Relaxed structures: Sn(100) on Ta2C(01−11) (anti-CdI2 structure)

The metal film is strained to fit the substrate, and the learned potential PET-MAD placed it. DFT then relaxed the substrate's upper half and the film's two nearest planes, with the rest of the film rigid.

The strained film alone (48 Sn atoms), relaxed in r2SCAN+rVV10:
48
Lattice="1.5514 5.6171 0 -17.0655 5.6171 0 0 0 29.9432" pbc="T T F"
Sn -8.601 8.309 14.241
Sn -14.316 10.179 14.493
Sn -3.837 3.656 14.969
Sn -9.513 5.547 15.267
Sn -15.176 7.41 15.334
Sn -1.001 2.698 15.449
Sn -11.322 9.159 15.415
Sn -6.659 4.571 15.518
Sn 0.035 5.433 15.617
Sn -12.375 6.44 15.582
Sn -2.896 6.431 15.642
Sn -5.973 7.403 15.569
Sn -8.643 8.335 17.258
Sn -14.09 10.126 17.482
Sn -3.892 3.689 18.001
Sn -9.536 5.559 18.27
Sn -15.263 7.433 18.329
Sn -1.063 2.749 18.376
Sn -6.736 4.612 18.424
Sn -12.429 6.469 18.482
Sn -11.315 9.184 18.496
Sn 0.292 5.39 18.569
Sn -2.814 6.412 18.612
Sn -5.902 7.401 18.581
Sn -1.474 2.878 21.39
Sn -4.318 3.815 21.39
Sn -7.163 4.751 21.39
Sn -10.007 5.687 21.39
Sn -1.409 5.921 21.39
Sn -12.851 6.623 21.39
Sn -4.254 6.857 21.39
Sn -15.695 7.559 21.39
Sn -7.098 7.793 21.39
Sn -9.942 8.73 21.39
Sn -12.786 9.666 21.39
Sn -15.631 10.602 21.39
Sn -0.763 2.644 24.324
Sn -3.607 3.581 24.324
Sn -6.451 4.517 24.324
Sn 0.724 5.219 24.324
Sn -9.296 5.453 24.324
Sn -2.12 6.155 24.324
Sn -12.14 6.389 24.324
Sn -4.965 7.091 24.324
Sn -14.984 7.325 24.324
Sn -7.809 8.027 24.324
Sn -10.653 8.964 24.324
Sn -13.497 9.9 24.324

The substrate's slab alone (24 C and 48 Ta atoms), relaxed in r2SCAN+rVV10:
72
Lattice="1.5514 5.6171 0 -17.0655 5.6171 0 0 0 29.9432" pbc="T T F"
C -6.205 2.546 5.5
C -3.103 2.546 5.5
C 0 2.546 5.5
C -13.962 8.163 5.5
C -10.86 8.163 5.5
C -7.757 8.163 5.5
Ta -1.551 1.054 5.564
Ta -15.514 6.671 5.564
Ta -12.411 6.671 5.564
Ta -9.308 6.671 5.564
Ta -6.205 6.671 5.564
Ta -3.102 6.671 5.564
Ta -10.86 4.025 5.847
Ta -7.757 4.025 5.847
Ta -4.654 4.025 5.847
Ta -1.551 4.025 5.847
Ta -15.514 9.642 5.847
Ta -12.411 9.642 5.847
Ta -6.206 2.325 7.819
Ta -3.103 2.325 7.819
Ta 0 2.325 7.819
Ta -13.963 7.942 7.819
Ta -10.86 7.942 7.819
Ta -7.757 7.942 7.819
C -10.86 3.856 7.987
C -7.757 3.856 7.987
C -4.654 3.856 7.987
C -1.551 3.856 7.987
C -15.514 9.473 7.987
C -12.411 9.473 7.987
Ta -15.514 5.385 8.175
Ta -12.411 5.385 8.175
Ta -9.309 5.385 8.175
Ta -6.206 5.385 8.175
Ta -3.103 5.385 8.175
Ta 0 5.385 8.175
Ta -10.86 3.613 10.16
Ta -7.757 3.613 10.16
Ta -4.654 3.613 10.16
Ta -1.551 3.613 10.16
Ta -15.514 9.23 10.16
Ta -12.411 9.23 10.16
C -15.514 5.142 10.347
C -12.411 5.142 10.347
C -9.308 5.142 10.347
C -6.206 5.142 10.347
C -3.103 5.142 10.347
C 0 5.142 10.347
Ta -3.103 1.056 10.515
Ta 0 1.056 10.515
Ta -13.962 6.674 10.515
Ta -10.86 6.674 10.515
Ta -7.757 6.674 10.515
Ta -4.654 6.674 10.515
Ta -12.411 4.973 12.488
Ta -9.308 4.973 12.488
Ta -6.205 4.973 12.488
Ta -3.103 4.973 12.488
Ta 0 4.973 12.488
Ta -13.962 10.591 12.488
C 0 0.836 12.835
Ta -4.654 2.328 12.77
Ta -1.551 2.328 12.77
C -13.963 6.453 12.835
C -10.86 6.453 12.835
C -7.757 6.453 12.835
C -4.654 6.453 12.835
C -1.551 6.453 12.835
Ta -15.514 7.945 12.77
Ta -12.411 7.945 12.77
Ta -9.309 7.945 12.77
Ta -6.206 7.945 12.77

The strained film alone (48 Sn atoms), relaxed in r2SCAN+rVV10:
48
Lattice="1.5514 5.6171 0 -17.0655 5.6171 0 0 0 29.9432" pbc="T T F"
Sn -1.759 2.774 15.202
Sn -4.604 3.71 15.202
Sn -7.448 4.646 15.202
Sn -10.292 5.582 15.202
Sn -1.052 5.606 15.207
Sn -13.136 6.519 15.202
Sn -3.896 6.542 15.207
Sn -15.98 7.455 15.202
Sn -6.741 7.478 15.207
Sn -9.585 8.414 15.207
Sn -12.429 9.351 15.207
Sn -15.273 10.287 15.207
Sn -0.625 2.39 17.975
Sn -3.47 3.326 17.975
Sn -6.314 4.262 17.975
Sn 0.646 5.035 17.979
Sn -9.158 5.198 17.975
Sn -2.199 5.971 17.978
Sn -12.002 6.135 17.975
Sn -5.043 6.907 17.979
Sn -14.847 7.071 17.975
Sn -7.887 7.843 17.978
Sn -10.732 8.78 17.979
Sn -13.576 9.716 17.978
Sn -1.441 2.664 20.952
Sn -4.285 3.6 20.952
Sn -7.129 4.537 20.952
Sn -9.974 5.473 20.952
Sn -1.376 5.707 20.952
Sn -12.818 6.409 20.952
Sn -4.22 6.643 20.952
Sn -15.662 7.345 20.952
Sn -7.065 7.579 20.952
Sn -9.909 8.515 20.952
Sn -12.753 9.452 20.952
Sn -15.597 10.388 20.952
Sn -0.73 2.43 23.886
Sn -3.574 3.367 23.886
Sn -6.418 4.303 23.886
Sn 0.757 5.005 23.886
Sn -9.263 5.239 23.886
Sn -2.087 5.941 23.886
Sn -12.107 6.175 23.886
Sn -4.931 6.877 23.886
Sn -14.951 7.111 23.886
Sn -7.776 7.813 23.886
Sn -10.62 8.75 23.886
Sn -13.464 9.686 23.886
